Relaxed structures: V6Ge2P

In V6Ge2P, every V atom was replaced by Mo, Ta or W. Each began in the structure of V6Ge2P, and the atoms and the lattice relaxed within its symmetry.

V6Ge2P (P-62m), relaxed in PBEsol:
{"group": "P-62m", "cell": {"a": 6.635, "c": 3.095}, "sites": [["Ge", "2c", "1/3", "2/3", 0], ["P", "1b", 0, 0, 0.5], ["V", "3f", 0, 0.2541, 0], ["V", "3g", 0, 0.6206, 0.5]]}

Mo6Ge2P (P-62m), relaxed in PBEsol:
{"group": "P-62m", "cell": {"a": 6.912, "c": 3.168}, "sites": [["Ge", "2c", "1/3", "2/3", 0], ["Mo", "3f", 0, 0.2557, 0], ["Mo", "3g", 0, 0.6032, 0.5], ["P", "1b", 0, 0, 0.5]]}

Ta6Ge2P (P-62m), relaxed in PBEsol:
{"group": "P-62m", "cell": {"a": 7.088, "c": 3.324}, "sites": [["Ge", "2c", "1/3", "2/3", 0], ["P", "1b", 0, 0, 0.5], ["Ta", "3f", 0, 0.2551, 0], ["Ta", "3g", 0, 0.6045, 0.5]]}

W6Ge2P (P-62m), relaxed in PBEsol:
{"group": "P-62m", "cell": {"a": 6.994, "c": 3.125}, "sites": [["Ge", "2c", "1/3", "2/3", 0], ["P", "1b", 0, 0, 0.5], ["W", "3f", 0, 0.2575, 0], ["W", "3g", 0, 0.6049, 0.5]]}

Mo6Ge2P (P-62m), held on the lattice of V6Ge2P, relaxed in r2SCAN:
{"group": "P-62m", "cell": {"a": 6.66, "c": 3.127}, "sites": [["Ge", "2c", "1/3", "2/3", 0], ["Mo", "3f", 0, 0.2563, 0], ["Mo", "3g", 0, 0.6023, 0.5], ["P", "1b", 0, 0, 0.5]]}

Mo6Ge2P (P-62m), held on the lattice of V6Ge2P, relaxed in PBEsol:
{"group": "P-62m", "cell": {"a": 6.635, "c": 3.095}, "sites": [["Ge", "2c", "1/3", "2/3", 0], ["Mo", "3f", 0, 0.257, 0], ["Mo", "3g", 0, 0.6025, 0.5], ["P", "1b", 0, 0, 0.5]]}
